Relaxed point defects in Au2PdO4 (Fddd)

Each is one defect in a periodic cell, named by the atoms that it adds and removes. Nearby atoms may have rearranged, and its site needn't be the most stable one. Unless it was free, the lattice is the bulk crystal's, which may come from another functional.

O in place of one Au atom (Au15O33Pd8, charge -1), loosely relaxed in r2SCAN:
56
Lattice="0 -9.6984 0 6.5772 -4.8492 5.9247 -6.5772 -4.8492 5.9247" pbc="T T T"
Pd 0.816 -8.506 1.477
O 1.151 -11.341 2.929
Au -0.824 -10.921 2.932
O -2.802 -10.509 2.919
Au 2.46 -6.086 2.944
O -0.469 -8.923 2.993
Au -2.447 -8.504 2.999
O 2.153 -8.104 2.963
O -2.12 -6.505 2.977
O 0.485 -5.66 3.01
O 2.779 -4.077 3.029
Au 0.814 -3.662 3.02
O -1.163 -3.229 2.973
Pd 2.509 -10.968 4.41
Pd -4.108 -10.866 4.43
Pd -0.833 -6.051 4.531
O 2.12 -13.904 5.848
O -4.445 -13.647 5.885
Au 4.099 -13.511 5.87
Au -2.457 -13.143 5.864
O 6.071 -13.017 5.892
O -0.5 -12.682 5.894
O 3.794 -11.477 5.909
O -2.752 -11.122 5.921
Au 5.748 -11 5.939
O -5.445 -10.486 5.939
O 5.393 -8.985 5.907
Au -5.792 -8.473 5.901
O 2.683 -8.344 5.944
O -3.843 -7.983 5.904
O -6.127 -6.464 5.948
Au 2.292 -6.232 5.921
Au -4.152 -5.966 5.948
O 4.35 -5.859 5.876
O -2.206 -5.468 5.949
Au -0.781 -10.623 5.978
O 1.291 -10.369 5.98
O 1.317 -8.855 6.045
O -1.196 -8.67 5.996
O 0.322 -6.024 6.087
Pd 0.834 -13.527 7.359
Pd 4.083 -8.596 7.441
Pd -2.508 -8.498 7.396
Au -0.814 -15.816 8.818
O -2.784 -15.405 8.786
O -2.138 -11.375 8.82
O 1.159 -16.233 8.872
O -0.472 -13.809 8.861
Au -2.454 -13.388 8.852
O 2.151 -12.949 8.878
Au 2.47 -10.95 8.875
O 0.49 -10.546 8.855
Au 0.816 -8.537 8.904
O -1.16 -8.114 8.892
O 2.798 -8.941 8.967
Pd -0.846 -10.984 10.34

O in place of one Au atom (Au15O33Pd8, charge -3), loosely relaxed in r2SCAN:
56
Lattice="0 -9.6984 0 6.5772 -4.8492 5.9247 -6.5772 -4.8492 5.9247" pbc="T T T"
Pd 0.814 -8.484 1.528
O -2.815 -10.423 2.861
Au -2.496 -8.395 2.93
Au 2.464 -6.071 2.932
O 2.771 -4.066 2.946
O 1.135 -11.334 3.015
Au -0.837 -10.859 2.96
O -0.515 -8.846 3.014
O 2.144 -8.087 3.037
O -2.118 -6.392 2.964
O 0.488 -5.649 2.969
Au 0.805 -3.641 3.006
O -1.153 -3.166 2.983
Pd -4.127 -10.822 4.355
Pd 2.479 -11.131 4.534
Pd -0.811 -6.046 4.513
O -0.592 -12.736 5.736
O -2.797 -11.08 5.845
O -3.8 -7.999 5.839
O 2.21 -13.96 5.865
O -4.473 -13.672 5.94
Au 4.152 -13.582 5.855
Au -2.526 -13.137 5.861
O 6.126 -13.032 5.916
Au 5.77 -11.024 5.917
Au -0.752 -10.693 5.927
O -5.432 -10.499 5.884
O 5.425 -9.005 5.876
Au -5.766 -8.496 5.854
O -6.101 -6.491 5.938
Au 2.326 -6.258 5.91
O 4.395 -5.922 5.87
O 3.843 -11.559 5.953
O 2.671 -8.298 6.002
O 0.35 -6.13 6.042
Au -4.138 -5.988 5.955
O -2.202 -5.459 5.954
O 1.288 -11.227 6.144
O -1.042 -8.715 6.051
O 1.479 -8.897 6.356
Pd 0.677 -12.88 7.27
Pd -2.463 -8.517 7.346
Pd 4.097 -8.439 7.419
O 1.133 -16.134 8.79
Au -0.86 -15.792 8.777
O -0.492 -13.821 8.756
O 2.089 -12.748 8.765
O -2.126 -11.363 8.807
O -2.85 -15.38 8.904
Au -2.466 -13.381 8.889
Au 2.492 -10.782 8.879
O 0.501 -10.448 8.862
Au 0.808 -8.44 8.858
O -1.189 -8.112 8.878
O 2.808 -8.777 8.982
Pd -0.815 -10.966 10.326

O in place of one Au atom (Au15O33Pd8, charge -2, atomic moments summing to 0.9 μB), loosely relaxed in r2SCAN:
56
Lattice="0 -9.6984 0 6.5772 -4.8492 5.9247 -6.5772 -4.8492 5.9247" pbc="T T T"
Pd 0.81 -8.489 1.53
O -2.812 -10.432 2.865
Au -2.488 -8.412 2.937
Au 2.47 -6.075 2.933
O 2.781 -4.072 2.94
O 1.14 -11.341 3.011
Au -0.834 -10.872 2.957
O -0.515 -8.861 3.018
O 2.148 -8.088 3.033
O -2.115 -6.409 2.963
O 0.494 -5.653 2.98
Au 0.815 -3.646 3.001
O -1.144 -3.18 2.992
Pd -4.127 -10.822 4.36
Pd 2.484 -11.129 4.526
Pd -0.82 -6.024 4.516
O -0.591 -12.715 5.742
O 2.193 -13.946 5.832
O -3.808 -7.992 5.839
O -4.475 -13.666 5.941
Au 4.143 -13.566 5.867
Au -2.528 -13.133 5.867
O 6.113 -13.032 5.922
O -2.796 -11.077 5.855
Au 5.769 -11.02 5.923
Au -0.753 -10.676 5.925
O -5.433 -10.494 5.888
O 5.422 -9.001 5.884
Au -5.771 -8.49 5.859
O -6.109 -6.486 5.938
Au 2.317 -6.254 5.921
O 4.374 -5.907 5.867
O 3.839 -11.55 5.958
O -1.067 -8.708 6.019
O 2.67 -8.288 6.014
O 0.338 -6.107 6.039
Au -4.146 -5.982 5.955
O -2.208 -5.456 5.96
O 1.292 -11.207 6.124
O 1.477 -8.886 6.356
Pd 0.708 -12.882 7.248
Pd -2.466 -8.511 7.337
Pd 4.104 -8.457 7.431
O 1.133 -16.152 8.796
Au -0.856 -15.798 8.786
O -0.488 -13.827 8.751
O 2.102 -12.759 8.766
O -2.121 -11.37 8.801
O -2.839 -15.377 8.903
Au -2.464 -13.382 8.883
Au 2.497 -10.794 8.882
O 0.506 -10.467 8.865
Au 0.814 -8.455 8.857
O -1.177 -8.114 8.871
O 2.81 -8.791 8.986
Pd -0.822 -10.972 10.327

O in place of one Au atom (Au15O33Pd8, charge +2, atomic moments summing to 1 μB), loosely relaxed in r2SCAN:
56
Lattice="0 -9.6984 0 6.5772 -4.8492 5.9247 -6.5772 -4.8492 5.9247" pbc="T T T"
Pd 0.833 -8.491 1.528
O 1.129 -11.394 2.935
Au -0.853 -10.93 2.947
O -2.825 -10.481 2.903
Au 2.462 -6.102 2.942
O 2.742 -4.083 2.933
O -0.505 -8.934 3.015
Au -2.473 -8.478 2.967
O 2.161 -8.104 3.017
O -2.118 -6.484 3.028
O 0.479 -5.687 3.021
Au 0.772 -3.691 2.975
O -1.192 -3.24 2.984
Pd 2.485 -11.251 4.422
Pd -4.11 -10.813 4.439
Pd -0.854 -5.93 4.566
O 2.18 -13.954 5.795
O 1.316 -8.797 5.836
O -4.409 -13.604 5.944
Au 4.166 -13.572 5.882
Au -2.426 -13.109 5.91
O 6.111 -13.039 5.93
O -0.436 -12.589 5.921
O 3.802 -11.57 5.921
O -2.717 -11.092 5.918
O 5.398 -9.007 5.935
Au -5.795 -8.462 5.899
O 2.679 -8.298 5.943
O -3.847 -7.948 5.884
O -6.113 -6.451 5.911
Au 2.33 -6.238 5.904
Au -4.148 -5.931 5.945
O 4.381 -5.928 5.852
Au 5.764 -11.021 5.966
Au -0.759 -10.566 6.005
O -5.436 -10.473 5.959
O 1.325 -10.199 5.956
O -1.249 -8.634 5.993
O -2.198 -5.427 5.999
O 0.316 -5.885 6.144
Pd 0.84 -13.796 7.288
Pd -2.512 -8.457 7.382
Pd 4.085 -8.643 7.454
O -0.471 -13.894 8.821
O 2.11 -12.88 8.76
O -2.134 -11.396 8.787
O 0.493 -10.526 8.807
O 1.122 -16.217 8.909
Au -0.862 -15.862 8.909
O -2.828 -15.394 8.888
Au -2.456 -13.396 8.864
Au 2.47 -10.914 8.868
Au 0.809 -8.529 8.896
O -1.184 -8.164 8.925
O 2.788 -8.911 8.968
Pd -0.83 -11.016 10.296

Pd in place of one O atom (Au16O31Pd9, charge +2, atomic moments summing to 1.9 μB), loosely relaxed in r2SCAN:
56
Lattice="0 -9.6984 0 6.5772 -4.8492 5.9247 -6.5772 -4.8492 5.9247" pbc="T T T"
Pd 0.798 -8.52 1.502
Au -0.873 -10.908 2.944
O -2.855 -10.429 2.938
Au 2.489 -6.165 2.929
O 1.09 -11.358 2.979
O -0.523 -8.906 3.007
Au -2.466 -8.425 2.987
O 2.098 -8.153 2.969
O -2.101 -6.41 2.966
O 0.524 -5.686 2.97
O 2.792 -4.149 2.993
Au 0.825 -3.679 3.023
O -1.154 -3.219 3.029
Pd -4.164 -10.882 4.464
Pd 2.387 -10.923 4.496
Pd -0.793 -6.026 4.479
O 2.173 -13.817 5.709
O -0.523 -12.775 5.715
Au 4.126 -13.345 5.821
O 4.475 -5.628 5.818
Au -2.489 -13.288 5.888
O 6.073 -12.923 5.931
O -2.849 -11.271 5.93
Au -0.902 -10.802 5.892
O -1.168 -8.801 5.925
Au 0.821 -8.443 5.944
O -3.766 -8.096 5.93
Au 2.502 -6.09 5.9
O -4.445 -13.776 5.958
O 3.742 -11.354 5.981
Au 5.727 -10.936 6.032
O -5.435 -10.559 6.047
O 1.091 -10.462 5.984
O 5.44 -8.918 6.015
O 2.811 -8.085 5.952
O -6.084 -6.558 5.969
O 0.524 -6.439 5.982
Au -4.102 -6.084 5.976
O -2.137 -5.601 5.962
Au -5.722 -8.545 6.061
Pd 0.94 -12.889 7.033
Pd -2.47 -8.512 7.44
Pd 4.109 -8.433 7.475
O 2.136 -12.735 8.702
O -2.109 -11.563 8.845
O 1.037 -16.071 8.924
O -2.926 -15.511 8.91
Au -2.465 -13.563 8.949
Au 2.527 -10.746 8.904
O 0.538 -10.413 8.918
Au 0.812 -8.408 8.949
Au -0.982 -15.835 8.966
O 2.813 -8.742 9.004
O -1.194 -8.232 8.956
Pd 0.246 -13.534 9.294
Pd -0.791 -11.268 10.325

Pd in place of one O atom (Au16O31Pd9, charge +1, atomic moments summing to 1 μB), loosely relaxed in r2SCAN:
56
Lattice="0 -9.6984 0 6.5772 -4.8492 5.9247 -6.5772 -4.8492 5.9247" pbc="T T T"
Pd 0.805 -8.493 1.509
Au -0.86 -10.909 2.934
O -2.843 -10.451 2.936
Au 2.478 -6.122 2.942
O 1.112 -11.347 2.962
O -0.513 -8.905 3.01
Au -2.465 -8.442 2.987
O 2.084 -8.114 2.992
O -2.096 -6.428 2.954
O 0.508 -5.674 2.962
O 2.789 -4.109 3.001
Au 0.819 -3.666 3.022
O -1.16 -3.218 3.013
Pd -4.157 -10.897 4.454
Pd 2.423 -10.919 4.473
Pd -0.799 -6.055 4.474
O 2.184 -13.862 5.727
O -0.51 -12.793 5.715
Au 4.138 -13.403 5.841
Au -2.478 -13.288 5.895
O 6.086 -12.944 5.919
O -2.847 -11.27 5.937
Au -0.895 -10.821 5.89
O -1.186 -8.819 5.91
Au 0.805 -8.473 5.933
O -3.786 -8.065 5.93
Au 2.485 -6.132 5.941
O 4.459 -5.719 5.933
O -4.437 -13.749 5.964
O 3.762 -11.401 5.96
Au 5.736 -10.947 6.014
O -5.438 -10.523 6.022
O 1.103 -10.495 5.961
O 5.428 -8.932 5.99
Au -5.746 -8.502 6.036
O 2.795 -8.13 5.951
O -6.083 -6.486 6.003
O 0.499 -6.465 5.986
Au -4.102 -6.055 5.991
O -2.133 -5.604 5.966
Pd 0.944 -12.943 7.054
Pd -2.483 -8.504 7.43
Pd 4.101 -8.469 7.463
O 2.124 -12.794 8.722
O 1.078 -16.144 8.898
Au -0.914 -15.822 8.931
O -2.856 -15.419 8.915
O -2.117 -11.436 8.885
Au 2.522 -10.802 8.879
O 0.534 -10.491 8.869
Au 0.803 -8.467 8.933
O -1.197 -8.229 8.939
Au -2.456 -13.447 8.979
O 2.803 -8.799 8.992
Pd 0.116 -13.47 9.284
Pd -0.792 -11.02 10.377

Au in place of one O atom (Au17O31Pd8, charge +1), loosely relaxed in r2SCAN:
56
Lattice="0 -9.6984 0 6.5772 -4.8492 5.9247 -6.5772 -4.8492 5.9247" pbc="T T T"
Pd 0.8 -8.502 1.479
Au -0.865 -10.917 2.922
O -2.848 -10.471 2.904
O -2.107 -6.447 2.92
Au 2.451 -6.114 2.913
O 0.485 -5.667 2.925
O 1.106 -11.345 2.966
O -0.517 -8.914 2.98
Au -2.469 -8.462 2.95
O 2.054 -8.111 2.975
O 2.779 -4.106 2.954
Au 0.807 -3.662 3.01
O -1.174 -3.223 3.023
Pd -4.149 -10.913 4.434
Pd -0.805 -6.062 4.443
Pd 2.423 -10.921 4.47
O 2.197 -13.84 5.641
O -0.477 -12.82 5.662
Au 4.144 -13.388 5.802
O -4.421 -13.749 5.949
Au -2.452 -13.301 5.873
O 6.093 -12.935 5.891
O 3.774 -11.39 5.942
O -2.818 -11.284 5.904
Au -0.861 -10.841 5.874
O -1.172 -8.841 5.892
Au 0.813 -8.468 5.919
O -3.773 -8.065 5.894
O 2.799 -8.115 5.947
Au 2.489 -6.113 5.91
O 4.465 -5.702 5.922
Au 5.747 -10.939 6.008
O -5.423 -10.518 6.013
O 1.127 -10.486 5.971
O 5.436 -8.926 6.021
Au -5.731 -8.495 6.041
O -6.07 -6.474 5.997
O 0.504 -6.455 5.953
Au -4.089 -6.054 5.971
O -2.119 -5.618 5.95
Pd 0.95 -13.02 7.013
Pd -2.483 -8.519 7.395
Pd 4.09 -8.466 7.472
O 2.133 -12.826 8.67
Au 2.508 -10.832 8.845
O 1.071 -16.183 8.887
Au -0.927 -15.839 8.897
O -2.879 -15.436 8.891
O -2.158 -11.435 8.883
O 0.517 -10.511 8.859
Au 0.793 -8.493 8.927
O -1.207 -8.229 8.914
Au -2.525 -13.454 8.983
O 2.789 -8.83 8.993
Au 0.009 -13.451 9.317
Pd -0.797 -10.975 10.376

Au in place of one O atom (Au17O31Pd8, charge -1), loosely relaxed in r2SCAN:
56
Lattice="0 -9.6984 0 6.5772 -4.8492 5.9247 -6.5772 -4.8492 5.9247" pbc="T T T"
Pd 0.782 -8.503 1.475
Au -0.874 -10.927 2.919
O -2.852 -10.471 2.901
O 2.064 -8.122 2.938
O -2.09 -6.446 2.927
Au 2.458 -6.128 2.91
O 0.493 -5.675 2.924
O 1.095 -11.348 2.956
O -0.521 -8.929 2.989
Au -2.463 -8.46 2.958
O 2.782 -4.115 2.963
Au 0.813 -3.67 3.015
O -1.17 -3.239 3.018
Pd -4.151 -10.924 4.437
Pd -0.797 -6.063 4.444
Pd 2.417 -10.89 4.451
O 2.184 -13.839 5.645
O -0.479 -12.816 5.677
Au 4.123 -13.367 5.793
Au -2.458 -13.287 5.878
O 6.064 -12.919 5.891
O 3.752 -11.361 5.92
O -2.811 -11.265 5.908
Au -0.858 -10.84 5.875
O -1.168 -8.838 5.896
Au 0.817 -8.464 5.92
O -3.764 -8.078 5.917
O 2.805 -8.112 5.941
Au 2.486 -6.107 5.915
O 4.453 -5.671 5.921
O -2.128 -5.609 5.915
O -4.431 -13.749 5.964
Au 5.734 -10.924 5.99
O -5.424 -10.528 6.006
O 1.13 -10.481 5.964
O 5.438 -8.903 6.008
O -6.083 -6.473 6.005
O 0.505 -6.451 5.96
Au -4.096 -6.06 5.979
Au -5.724 -8.495 6.056
Pd 0.961 -12.989 7.025
Pd -2.475 -8.535 7.408
Pd 4.1 -8.474 7.463
O 2.158 -12.809 8.693
Au 2.524 -10.817 8.849
O 1.071 -16.19 8.905
Au -0.923 -15.823 8.911
O -2.905 -15.475 8.859
O -2.161 -11.443 8.901
O 0.531 -10.514 8.858
Au 0.787 -8.502 8.913
O -1.218 -8.365 8.922
Au -2.492 -13.468 8.963
O 2.8 -8.808 8.977
Au 0.03 -13.41 9.33
Pd -0.801 -10.988 10.388

Au in place of one Pd atom (Au17O32Pd7, charge +1), loosely relaxed in r2SCAN:
56
Lattice="0 -9.6984 0 6.5772 -4.8492 5.9247 -6.5772 -4.8492 5.9247" pbc="T T T"
Au 0.824 -8.483 1.478
O 1.145 -11.325 2.936
Au -0.834 -10.921 2.941
O -2.805 -10.498 2.94
O -2.132 -6.48 2.934
Au 2.479 -6.045 2.941
O 0.501 -5.646 2.94
O -0.486 -8.9 3.012
Au -2.473 -8.488 2.994
O 2.136 -8.071 3.012
O 2.807 -4.044 2.994
Au 0.827 -3.638 2.995
O -1.152 -3.224 2.99
Pd -4.112 -10.91 4.445
Pd 2.466 -10.909 4.439
Pd -0.813 -6.063 4.443
O -4.439 -13.747 5.87
O 2.139 -13.749 5.904
Au -2.451 -13.328 5.888
Au 4.104 -13.33 5.887
O -0.485 -12.917 5.9
O 6.092 -12.917 5.869
O 3.772 -11.321 5.944
Au 5.743 -10.897 5.944
O -5.432 -10.492 5.948
O -1.149 -8.899 5.897
O 5.424 -8.895 5.896
Au -5.75 -8.481 5.89
Au 0.826 -8.481 5.899
O -3.77 -8.076 5.891
O 2.802 -8.069 5.894
O -6.078 -6.474 5.949
Au -4.1 -6.076 5.942
O -2.129 -5.643 5.943
O -2.8 -11.324 5.956
Au -0.822 -10.908 5.961
O 1.154 -10.492 5.951
O 0.491 -6.473 5.958
Au 2.467 -6.064 5.963
O 4.445 -5.64 5.951
Pd 0.822 -13.333 7.406
Pd -2.461 -8.485 7.405
Pd 4.105 -8.485 7.406
Au -0.821 -15.759 8.846
Au 2.468 -10.905 8.847
O 1.155 -16.175 8.856
O -2.8 -15.343 8.853
O -0.487 -13.749 8.91
Au -2.452 -13.338 8.921
O 2.138 -12.918 8.909
O -2.128 -11.326 8.867
O 0.492 -10.496 8.852
O 2.802 -8.899 8.916
Au 0.826 -8.488 8.911
O -1.149 -8.069 8.912
Pd -0.812 -10.908 10.367

Pd in place of one Au atom (Au31O64Pd17, charge -1), loosely relaxed in r2SCAN:
112
Lattice="3.2886 -9.6984 5.9247 -3.2886 -9.6984 -5.9247 13.1544 0 0" pbc="T T T"
Pd 4.108 -8.481 -4.447
Pd 10.687 -8.488 -4.442
O 4.437 -11.329 -2.991
O 11.009 -11.328 -2.969
Au 2.46 -10.911 -2.995
Au 9.039 -10.915 -2.998
O 0.486 -10.487 -2.969
O 7.062 -10.5 -2.996
O 1.158 -6.473 -2.995
O 7.737 -6.486 -2.971
Au -0.817 -6.059 -2.996
Au 5.762 -6.065 -2.995
O 3.784 -5.647 -2.988
O 10.368 -5.642 -2.967
O 6.08 -13.752 -2.944
O -0.496 -13.75 -2.936
Au 4.106 -13.337 -2.93
Au 10.683 -13.335 -2.923
O 2.13 -12.921 -2.936
O 8.706 -12.925 -2.939
O 2.795 -8.901 -2.943
O 9.369 -8.906 -2.945
Au 0.82 -8.482 -2.929
Au 7.396 -8.49 -2.93
O -1.153 -8.067 -2.943
O 5.421 -8.073 -2.941
Pd 2.467 -15.764 -1.482
Pd 9.04 -15.763 -1.488
Pd 5.755 -10.913 -1.487
Pd 12.313 -10.873 -1.452
Pd 2.465 -6.063 -1.485
Pd 9.061 -6.101 -1.453
O 2.137 -18.609 -0.02
O 8.712 -18.596 -0.027
Au 4.11 -18.186 -0.037
Au 10.687 -18.187 -0.038
O 6.083 -17.759 -0.026
O 12.662 -17.772 -0.023
O 3.785 -16.175 0.018
O 10.356 -16.178 0.018
Au 12.332 -15.761 0.035
Au 5.76 -15.745 0.03
O 1.153 -15.352 0.023
O 7.731 -15.329 0.018
O 12.002 -13.755 -0.022
O 5.431 -13.737 -0.024
Au 0.822 -13.34 -0.028
Au 7.409 -13.315 -0.037
O 2.796 -12.922 -0.019
O 9.382 -12.905 -0.025
O 0.494 -11.334 0.041
O 7.079 -11.306 0.014
Au 2.466 -10.909 0.037
Au 9.066 -10.875 0.028
O 4.442 -10.497 0.018
O 11.032 -10.495 0.049
O 2.136 -8.905 -0.039
O 8.72 -8.885 -0.024
Au 4.109 -8.489 -0.046
Pd 10.687 -8.487 -0.005
O 6.082 -8.067 -0.039
O 12.653 -8.086 -0.024
O 3.778 -6.478 0.019
O 10.342 -6.478 0.049
Au 5.753 -6.06 0.035
Au 12.308 -6.093 0.029
O 1.14 -5.668 0.015
O 7.725 -5.64 0.04
O 11.992 -4.067 -0.026
O 5.421 -4.049 -0.019
Au 0.81 -3.661 -0.032
Au 7.397 -3.636 -0.033
O 2.788 -3.234 -0.02
O 9.371 -3.217 -0.026
O 0.488 -1.645 0.025
O 7.068 -1.623 0.017
Au 2.461 -1.224 0.035
Au 9.041 -1.209 0.03
O 4.436 -0.799 0.016
O 11.017 -0.798 0.02
Pd 4.112 -13.334 1.482
Pd 10.687 -13.333 1.48
Pd 0.811 -8.462 1.462
Pd 7.408 -8.511 1.46
Pd 4.105 -3.638 1.485
Pd 10.685 -3.641 1.477
O 7.732 -11.327 2.934
O 14.309 -11.323 2.939
Au 5.758 -10.912 2.927
Au 12.333 -10.909 2.919
O 3.784 -10.498 2.941
O 10.356 -10.499 2.931
O 4.441 -6.477 2.939
O 11.019 -6.473 2.93
Au 2.466 -6.063 2.929
Au 9.043 -6.066 2.917
O 7.067 -5.649 2.938
O 13.647 -5.648 2.936
O 9.375 -13.752 2.986
O 2.8 -13.747 2.989
Au 7.4 -13.336 2.993
Au 13.977 -13.332 3.003
O 5.426 -12.923 2.984
O 12.001 -12.92 2.986
O 6.084 -8.906 2.984
O 12.66 -8.901 2.967
Au 4.109 -8.486 2.999
Au 10.686 -8.486 2.958
O 2.135 -8.069 2.985
O 8.712 -8.073 2.968
Pd 2.467 -10.916 4.444
Pd 9.045 -10.907 4.436

Au in place of one Pd atom (Au33O64Pd15, charge -1), loosely relaxed in r2SCAN:
112
Lattice="3.2886 -9.6984 5.9247 -3.2886 -9.6984 -5.9247 13.1544 0 0" pbc="T T T"
Pd 4.108 -8.486 -4.444
Au 10.685 -8.479 -4.444
O 6.069 -13.759 -2.955
O 10.999 -11.357 -2.972
O 4.425 -11.333 -2.975
Au 9.012 -10.982 -2.954
Au 2.455 -10.908 -2.99
O 0.488 -10.463 -2.979
O 7.041 -10.542 -2.956
O 7.728 -6.516 -2.974
O 1.184 -6.438 -2.964
Au 5.763 -6.074 -2.988
Au -0.788 -5.993 -2.959
O 3.794 -5.648 -2.976
O 10.38 -5.613 -2.97
O -0.497 -13.772 -2.94
Au 10.68 -13.367 -2.932
Au 4.095 -13.34 -2.93
O 8.701 -13.001 -2.936
O 2.121 -12.919 -2.932
O 9.314 -8.987 -2.901
O 2.811 -8.906 -2.935
Au 0.851 -8.452 -2.902
Au 7.363 -8.525 -2.898
O 5.403 -8.073 -2.932
O -1.098 -7.986 -2.905
Pd 2.457 -15.765 -1.478
Pd 9.021 -15.758 -1.496
Pd 5.731 -10.926 -1.467
Pd 12.323 -10.904 -1.488
Pd 2.488 -6.06 -1.469
Pd 9.051 -6.067 -1.487
O 2.192 -18.683 -0.059
Au 4.141 -18.221 -0.066
Au 10.653 -18.149 -0.062
O 12.603 -17.683 -0.062
O 8.695 -18.601 -0.027
O 6.102 -17.768 -0.03
O 3.78 -16.21 0.01
O 10.325 -16.134 -0.002
Au 5.745 -15.766 0.024
Au 12.296 -15.688 -0.006
O 1.128 -15.311 0.004
O 7.715 -15.345 0.012
O 5.411 -13.756 -0.034
O 11.989 -13.671 -0.021
Au 0.813 -13.302 -0.035
Au 7.386 -13.339 -0.031
O 2.794 -12.899 -0.026
O 9.359 -12.917 -0.007
O 0.49 -11.293 0.022
O 7.055 -11.332 0.033
Au 2.463 -10.891 0.041
Au 9.031 -10.908 0.044
O 4.434 -10.492 0.042
O 11.008 -10.501 0.021
O 2.138 -8.885 -0.019
O 8.708 -8.899 -0.021
Au 4.114 -8.483 -0.021
Au 10.684 -8.494 -0.038
O 6.087 -8.076 -0.02
O 12.66 -8.085 -0.019
O 3.792 -6.475 0.041
O 10.359 -6.484 0.021
Au 5.766 -6.064 0.047
Au 12.334 -6.078 0.04
O 1.158 -5.671 0.033
O 7.735 -5.65 0.019
O 5.438 -4.059 -0.009
O 12.003 -4.07 -0.024
Au 0.827 -3.668 -0.031
Au 7.413 -3.642 -0.033
O 2.806 -3.299 -0.026
O 9.386 -3.217 -0.03
O 0.509 -1.658 0.012
O 7.084 -1.634 0.014
Au 2.497 -1.279 -0.008
Au 9.053 -1.205 0.031
O 4.467 -0.84 -0.004
O 11.019 -0.76 0.017
Pd 4.113 -13.314 1.471
Pd 10.683 -13.314 1.492
Pd 0.821 -8.484 1.48
Pd 7.398 -8.488 1.482
Pd 4.111 -3.659 1.488
Pd 10.685 -3.659 1.474
O 7.743 -11.333 2.931
O 14.309 -11.295 2.941
Au 5.767 -10.912 2.92
Au 12.336 -10.895 2.921
O 3.79 -10.503 2.944
O 10.364 -10.493 2.923
O 4.439 -6.485 2.939
O 11.006 -6.476 2.92
Au 2.464 -6.082 2.92
Au 9.032 -6.068 2.915
O 7.063 -5.651 2.942
O 13.639 -5.673 2.926
O 9.384 -13.76 2.996
O 2.806 -13.674 2.984
Au 7.41 -13.339 2.994
Au 13.982 -13.301 2.997
O 5.437 -12.919 2.97
O 12.002 -12.901 2.99
O 6.087 -8.901 2.984
O 12.658 -8.887 2.98
Au 4.112 -8.495 3
Au 10.682 -8.483 2.983
O 2.135 -8.089 2.98
O 8.708 -8.078 2.983
Pd 9.065 -10.925 4.431
Pd 2.474 -10.903 4.453
